Relaxed structures from a DFT study of these cases:
- Br in place of one Si atom in the top plane of the Ni/Si-terminated NiSi(010) surface; axes b < a < c
- Br in place of one Si atom 3.3 Å below the Ni/Si-terminated NiSi(010) surface; axes b < a < c
- Br in place of one Si atom 5.0 Å below the Ni/Si-terminated NiSi(010) surface; axes b < a < c

They can include metastable forms, forms that only their symmetry keeps from distorting, and reference structures, such as a clean host or a free molecule. Many lattices were held, and may come from another functional. Learned potentials proposed many of the starting structures, and made any amorphous part.

A slab (1 Br, 28 Ni and 27 Si atoms), relaxed in rev-vdW-DF2 with the first 16 atoms held:
56
Lattice="7.6088 0 0 -0.6272 7.5829 0 0 0 23.6" pbc="T T F"
Ni 6.301 1.15 5.5
Ni 0.941 2.583 5.5
Si 3.208 2.787 5.5
Si 6.317 3.427 5.5
Ni 2.183 4.942 5.5
Ni 4.431 6.374 5.5
Si 6.699 6.578 5.5
Si 2.199 7.218 5.5
Si 4.782 0.365 7.181
Si 0.283 1.005 7.181
Ni 2.55 1.209 7.181
Ni 4.799 2.641 7.181
Si 0.664 4.156 7.181
Si 3.774 4.796 7.181
Ni 6.041 5 7.181
Ni 0.681 6.433 7.181
Si 3.195 2.79 8.834
Si 6.323 3.415 8.833
Si 6.69 6.582 8.838
Si 2.203 7.199 8.829
Ni 6.294 1.142 8.873
Ni 0.93 2.574 8.875
Ni 2.171 4.927 8.873
Ni 4.424 6.36 8.867
Si 4.758 0.366 10.509
Si 0.291 0.988 10.527
Ni 2.555 1.205 10.505
Ni 4.796 2.642 10.516
Si 0.652 4.159 10.538
Si 3.784 4.764 10.518
Ni 6.052 4.999 10.511
Ni 0.684 6.439 10.522
Ni 4.434 6.363 12.141
Ni 6.288 1.142 12.158
Ni 0.919 2.572 12.199
Si 3.184 2.771 12.2
Si 6.32 3.417 12.185
Ni 2.202 4.919 12.173
Si 6.697 6.598 12.206
Si 2.205 7.197 12.182
Ni 4.799 2.608 13.806
Ni 6.056 5.015 13.779
Ni 0.701 6.465 13.809
Si 4.782 0.33 13.853
Si 0.243 0.937 13.893
Ni 2.541 1.166 13.858
Si 0.633 4.211 13.864
Si 3.827 4.821 13.877
Ni 0.892 2.55 15.335
Ni 6.209 1.2 15.427
Si 3.164 2.838 15.427
Si 6.354 3.454 15.433
Ni 2.179 4.889 15.357
Si 2.251 7.116 15.421
Ni 4.403 6.4 15.488
Br 5.96 7.169 17.094

A slab (1 Br, 28 Ni and 27 Si atoms), relaxed in rev-vdW-DF2 with the first 16 atoms held:
56
Lattice="7.6088 0 0 -0.6272 7.5829 0 0 0 23.6" pbc="T T F"
Ni 6.301 1.15 5.5
Ni 0.941 2.583 5.5
Si 3.208 2.787 5.5
Si 6.317 3.427 5.5
Ni 2.183 4.942 5.5
Ni 4.431 6.374 5.5
Si 6.699 6.578 5.5
Si 2.199 7.218 5.5
Si 4.782 0.365 7.181
Si 0.283 1.005 7.181
Ni 2.55 1.209 7.181
Ni 4.799 2.641 7.181
Si 0.664 4.156 7.181
Si 3.774 4.796 7.181
Ni 6.041 5 7.181
Ni 0.681 6.433 7.181
Si 3.185 2.786 8.828
Si 6.326 3.416 8.834
Si 6.686 6.586 8.836
Si 2.205 7.211 8.838
Ni 6.293 1.142 8.863
Ni 0.928 2.569 8.865
Ni 2.171 4.929 8.882
Ni 4.423 6.365 8.872
Si 4.766 0.374 10.516
Si 0.288 1.003 10.533
Ni 2.552 1.214 10.531
Ni 4.787 2.642 10.498
Si 0.647 4.127 10.548
Si 3.794 4.769 10.512
Ni 6.057 4.996 10.52
Ni 0.682 6.433 10.5
Ni 2.184 4.928 12.121
Ni 4.44 6.374 12.145
Ni 6.285 1.133 12.177
Si 3.176 2.785 12.208
Si 6.304 3.387 12.166
Si 6.721 6.61 12.191
Si 2.216 7.201 12.177
Ni 0.896 2.555 12.276
Ni 6.032 5.006 13.705
Si 3.771 4.823 13.832
Ni 0.74 6.459 13.805
Si 4.81 0.363 13.873
Ni 2.547 1.162 13.858
Ni 4.769 2.668 13.852
Si 0.618 4.238 13.852
Si 0.221 0.833 13.97
Ni 0.885 2.543 15.265
Ni 6.204 1.183 15.433
Si 3.126 2.831 15.429
Si 6.388 3.416 15.407
Ni 2.153 4.88 15.364
Ni 4.46 6.374 15.429
Si 2.324 7.11 15.433
Br 5.861 5.161 16.991

A slab (1 Br, 28 Ni and 27 Si atoms), relaxed in rev-vdW-DF2 with the first 16 atoms held:
56
Lattice="7.6088 0 0 -0.6272 7.5829 0 0 0 23.6" pbc="T T F"
Ni 6.301 1.15 5.5
Ni 0.941 2.583 5.5
Si 3.208 2.787 5.5
Si 6.317 3.427 5.5
Ni 2.183 4.942 5.5
Ni 4.431 6.374 5.5
Si 6.699 6.578 5.5
Si 2.199 7.218 5.5
Si 4.782 0.365 7.181
Si 0.283 1.005 7.181
Ni 2.55 1.209 7.181
Ni 4.799 2.641 7.181
Si 0.664 4.156 7.181
Si 3.774 4.796 7.181
Ni 6.041 5 7.181
Ni 0.681 6.433 7.181
Si 3.191 2.788 8.831
Si 6.323 3.413 8.834
Si 6.69 6.582 8.837
Si 2.2 7.207 8.837
Ni 6.293 1.141 8.867
Ni 0.928 2.572 8.871
Ni 2.169 4.93 8.871
Ni 4.423 6.363 8.876
Si 4.761 0.38 10.51
Si 0.287 0.991 10.531
Ni 2.553 1.216 10.518
Ni 4.792 2.646 10.515
Si 0.639 4.154 10.535
Si 3.775 4.764 10.514
Ni 6.046 4.989 10.511
Ni 0.683 6.44 10.515
Ni 4.435 6.363 12.118
Ni 6.288 1.124 12.192
Ni 0.9 2.576 12.197
Si 3.172 2.789 12.198
Si 6.291 3.395 12.198
Ni 2.183 4.936 12.155
Si 6.693 6.588 12.176
Si 2.239 7.228 12.199
Ni 0.723 6.44 13.739
Ni 2.579 1.225 13.835
Ni 6.004 5.004 13.794
Si 4.756 0.318 13.881
Si 0.3 0.926 13.913
Ni 4.75 2.626 13.858
Si 0.63 4.197 13.853
Si 3.756 4.863 13.874
Ni 0.871 2.564 15.343
Si 3.076 2.909 15.402
Si 6.352 3.352 15.426
Ni 2.136 4.978 15.374
Ni 4.581 6.307 15.445
Ni 6.292 1.022 15.499
Si 6.897 6.489 15.496
Br 4.7 0.122 17.247

A slab (1 Br, 28 Ni and 27 Si atoms), relaxed in rev-vdW-DF2 with the first 16 atoms held:
56
Lattice="7.6088 0 0 -0.6272 7.5829 0 0 0 23.6" pbc="T T F"
Ni 6.301 1.15 5.5
Ni 0.941 2.583 5.5
Si 3.208 2.787 5.5
Si 6.317 3.427 5.5
Ni 2.183 4.942 5.5
Ni 4.431 6.374 5.5
Si 6.699 6.578 5.5
Si 2.199 7.218 5.5
Si 4.782 0.365 7.181
Si 0.283 1.005 7.181
Ni 2.55 1.209 7.181
Ni 4.799 2.641 7.181
Si 0.664 4.156 7.181
Si 3.774 4.796 7.181
Ni 6.041 5 7.181
Ni 0.681 6.433 7.181
Si 3.196 2.791 8.832
Si 6.319 3.408 8.835
Si 2.195 7.204 8.841
Ni 6.291 1.134 8.875
Ni 0.932 2.58 8.861
Ni 2.172 4.933 8.867
Ni 4.423 6.359 8.872
Si 6.702 6.571 8.855
Si 4.723 0.348 10.522
Si 0.303 0.989 10.501
Ni 2.553 1.215 10.506
Ni 4.772 2.631 10.519
Si 0.649 4.186 10.524
Si 3.774 4.762 10.521
Ni 6.054 4.989 10.496
Ni 0.706 6.467 10.571
Ni 6.262 1.12 12.063
Ni 0.933 2.592 12.137
Ni 4.416 6.327 12.102
Si 6.317 3.363 12.152
Ni 2.187 4.957 12.18
Si 6.661 6.613 12.189
Si 3.195 2.733 12.25
Si 2.319 7.297 12.333
Ni 6.073 4.969 13.701
Si 0.136 1.072 13.775
Si 3.836 4.848 13.758
Ni 0.686 6.483 13.819
Ni 2.449 1.261 13.943
Ni 4.799 2.574 13.855
Si 0.656 4.154 13.876
Ni 2.211 5.028 15.274
Si 6.485 6.423 15.394
Ni 0.906 2.549 15.513
Si 3.198 3.014 15.459
Ni 6.475 1.042 15.628
Si 6.318 3.366 15.554
Si 1.367 0.267 15.876
Ni 4.754 5.016 15.872
Br 4.087 7.303 16.806

A slab (1 Br, 28 Ni and 27 Si atoms), relaxed in rev-vdW-DF2 with the first 16 atoms held:
56
Lattice="7.6088 0 0 -0.6272 7.5829 0 0 0 23.6" pbc="T T F"
Ni 6.301 1.15 5.5
Ni 0.941 2.583 5.5
Si 3.208 2.787 5.5
Si 6.317 3.427 5.5
Ni 2.183 4.942 5.5
Ni 4.431 6.374 5.5
Si 6.699 6.578 5.5
Si 2.199 7.218 5.5
Si 4.782 0.365 7.181
Si 0.283 1.005 7.181
Ni 2.55 1.209 7.181
Ni 4.799 2.641 7.181
Si 0.664 4.156 7.181
Si 3.774 4.796 7.181
Ni 6.041 5 7.181
Ni 0.681 6.433 7.181
Si 3.202 2.784 8.845
Si 6.322 3.424 8.839
Si 2.205 7.185 8.828
Ni 6.299 1.134 8.857
Ni 0.924 2.573 8.899
Ni 2.158 4.92 8.893
Ni 4.432 6.366 8.859
Si 6.7 6.575 8.852
Si 4.8 0.344 10.55
Si 0.246 0.976 10.547
Ni 2.551 1.128 10.472
Ni 4.865 2.658 10.469
Si 3.778 4.863 10.516
Si 0.605 4.169 10.561
Ni 6.035 5.012 10.554
Ni 0.668 6.44 10.572
Ni 0.775 2.593 12.229
Ni 2.184 4.966 12.249
Ni 6.278 1.125 12.256
Br 3.111 2.678 12.283
Si 6.255 3.43 12.276
Ni 4.419 6.354 12.257
Si 6.689 6.575 12.271
Si 2.196 7.199 12.299
Ni 0.659 6.439 13.948
Si 4.85 0.336 14.022
Si 0.275 0.991 13.987
Si 0.601 4.173 13.954
Ni 6.03 5.004 13.963
Ni 2.594 1.109 14.128
Ni 4.858 2.654 14.106
Si 3.78 4.901 14.057
Ni 0.918 2.569 15.501
Ni 2.106 4.902 15.527
Ni 6.33 1.093 15.594
Ni 4.437 6.365 15.638
Si 3.172 2.887 15.667
Si 6.398 3.414 15.665
Si 6.711 6.606 15.674
Si 2.272 7.14 15.713

A slab (1 Br, 28 Ni and 27 Si atoms), relaxed in rev-vdW-DF2 with the first 16 atoms held:
56
Lattice="7.6088 0 0 -0.6272 7.5829 0 0 0 23.6" pbc="T T F"
Ni 6.301 1.15 5.5
Ni 0.941 2.583 5.5
Si 3.208 2.787 5.5
Si 6.317 3.427 5.5
Ni 2.183 4.942 5.5
Ni 4.431 6.374 5.5
Si 6.699 6.578 5.5
Si 2.199 7.218 5.5
Si 4.782 0.365 7.181
Si 0.283 1.005 7.181
Ni 2.55 1.209 7.181
Ni 4.799 2.641 7.181
Si 0.664 4.156 7.181
Si 3.774 4.796 7.181
Ni 6.041 5 7.181
Ni 0.681 6.433 7.181
Ni 0.923 2.511 8.822
Si 6.227 3.409 8.821
Ni 2.238 4.945 8.82
Ni 6.282 1.152 8.897
Si 3.219 2.756 8.869
Ni 4.415 6.378 8.908
Si 6.673 6.617 8.86
Si 2.202 7.245 8.863
Si 4.768 0.372 10.591
Si 0.259 1.026 10.592
Ni 2.56 1.221 10.595
Ni 4.808 2.659 10.594
Br 0.722 4.241 10.604
Si 3.782 4.799 10.601
Ni 6.004 4.994 10.594
Ni 0.647 6.573 10.584
Ni 6.28 1.15 12.289
Si 3.226 2.745 12.338
Ni 4.42 6.382 12.272
Si 6.676 6.625 12.304
Si 2.205 7.247 12.324
Ni 0.929 2.496 12.37
Si 6.207 3.396 12.375
Ni 2.259 4.941 12.391
Si 4.798 0.359 14.009
Si 0.284 1.003 14.017
Ni 2.569 1.183 14.039
Si 0.669 4.146 14.009
Si 3.808 4.806 14.042
Ni 6.063 5.008 13.973
Ni 0.669 6.441 13.969
Ni 4.774 2.638 14.061
Ni 6.289 1.12 15.567
Ni 0.902 2.555 15.577
Ni 2.154 4.921 15.559
Ni 4.419 6.361 15.576
Si 3.141 2.858 15.67
Si 6.388 3.417 15.658
Si 6.684 6.629 15.654
Si 2.264 7.175 15.666
